Relaxed point defects in C7Al4Si4 (R-3m)

Each is one defect in a periodic cell, named by the atoms that it adds and removes. Nearby atoms may have rearranged, and its site needn't be the most stable one. Unless it was free, the lattice is the bulk crystal's, which may come from another functional.

One Si vacancy (Al36C63Si35), relaxed in r2SCAN:
134
Lattice="4.7887 8.2943 0 -9.5774 0 0 6.385 3.6864 18.447" pbc="T T T"
C -1.588 2.769 0.004
C -3.185 5.535 0.004
C 0.014 5.538 0.003
Al -7.976 0.925 0.994
Al -4.777 0.93 0.997
Al -1.593 0.927 1
Al -6.372 3.693 0.997
Al -3.191 3.687 1.011
Al 0.009 3.69 1.003
Al -4.783 6.451 1
Al -1.588 6.457 1.003
Al 1.604 6.456 1.007
C -7.99 0.917 2.941
C -4.793 0.921 2.945
C -1.611 0.919 2.95
C -6.388 3.683 2.945
C -0.012 3.686 2.95
C -4.798 6.44 2.95
C -1.602 6.441 2.95
C -3.203 3.681 2.963
C 1.587 6.446 2.961
Si 1.588 2.77 3.534
Si -1.596 8.285 3.534
Si 4.771 8.284 3.532
Si -4.801 2.758 3.563
Si -1.604 2.763 3.556
Si -3.198 5.524 3.556
Si -0.011 5.523 3.564
Si 3.182 5.519 3.556
Si 1.581 8.291 3.556
C 1.582 2.768 5.411
C -1.601 8.28 5.411
C 4.76 8.278 5.415
C -4.81 2.753 5.468
C -1.609 2.76 5.456
C -3.203 5.521 5.456
C -0.017 5.52 5.471
C 3.173 5.51 5.458
C 1.569 8.287 5.458
Si 4.769 6.434 6.047
Si 3.168 9.207 6.047
Si 6.38 9.213 5.98
Si -3.212 3.675 6.083
Si 0.004 3.664 6.088
Si 3.157 3.658 6.096
Si 1.582 6.443 6.079
Si -1.614 6.465 6.088
Si -0.042 9.199 6.096
C 6.368 9.206 7.76
C -3.213 3.675 7.947
C 1.582 6.443 7.941
C 4.762 6.434 7.907
C 3.164 9.202 7.907
C 3.142 3.646 7.967
C 0.009 3.657 7.957
C -1.618 6.474 7.957
C -0.061 9.192 7.967
Al 4.816 8.31 8.122
Al -4.815 2.75 8.326
Al -1.611 2.751 8.281
Al -3.212 5.524 8.281
Al -0.024 5.516 8.261
Al 3.175 5.494 8.279
Al 1.556 8.297 8.279
Al 1.575 2.636 8.393
Al -1.718 8.34 8.393
Al -0.01 3.675 10.135
Al -1.612 6.448 10.135
Al 1.579 6.441 10.115
Al 4.751 6.594 10.052
Al 3.297 9.112 10.052
Al -3.197 3.684 10.166
Al 3.144 3.656 10.183
Al -0.05 9.189 10.183
C 1.529 2.634 10.55
C -1.582 2.688 10.503
C -4.805 2.756 10.516
C -0.014 5.521 10.52
C -3.252 5.581 10.503
C 3.206 5.558 10.503
C -1.743 8.301 10.55
C 1.628 8.292 10.503
Al 5.978 8.981 10.743
Si -1.534 2.732 12.363
Si -4.769 2.777 12.366
Si 1.586 2.784 12.407
Si 0.019 5.54 12.373
Si -3.19 5.6 12.363
Si 3.231 5.614 12.36
Si -1.585 8.276 12.407
Si 1.689 8.286 12.36
C 4.892 8.354 12.503
C -3.169 3.7 12.976
C 0.018 3.71 13.006
C 3.223 3.719 12.988
C -1.567 6.455 13.006
C 1.619 6.464 12.992
C 4.834 6.674 12.977
C 3.408 9.144 12.977
C 0.044 9.226 12.988
C 6.305 9.17 13.052
Si -3.169 3.7 14.88
Si 0.02 3.703 14.9
Si 3.22 3.709 14.891
Si -1.572 6.46 14.9
Si 1.623 6.467 14.888
Si 4.819 6.511 14.887
Si 0.034 9.229 14.891
Si 3.259 9.212 14.887
Si 6.401 9.225 14.934
C 0.026 5.545 15.492
C 6.403 5.545 15.48
C 3.226 5.554 15.478
C 1.634 8.311 15.478
C 4.824 8.315 15.54
C 8.014 8.307 15.496
C 3.215 11.067 15.48
C 6.412 11.082 15.496
C 9.602 11.073 15.483
Al 0.013 5.537 17.443
Al 3.209 5.541 17.434
Al 6.392 5.537 17.436
Al 1.615 8.303 17.434
Al 7.997 8.302 17.446
Al 3.202 11.061 17.436
Al 6.399 11.069 17.446
Al 9.589 11.066 17.438
Al 4.799 8.301 17.472
C -3.185 3.691 18.439
C 0.009 3.691 18.442
C 3.204 3.693 18.441
C -1.588 6.457 18.442
C 1.608 6.458 18.438
C 0.011 9.222 18.441
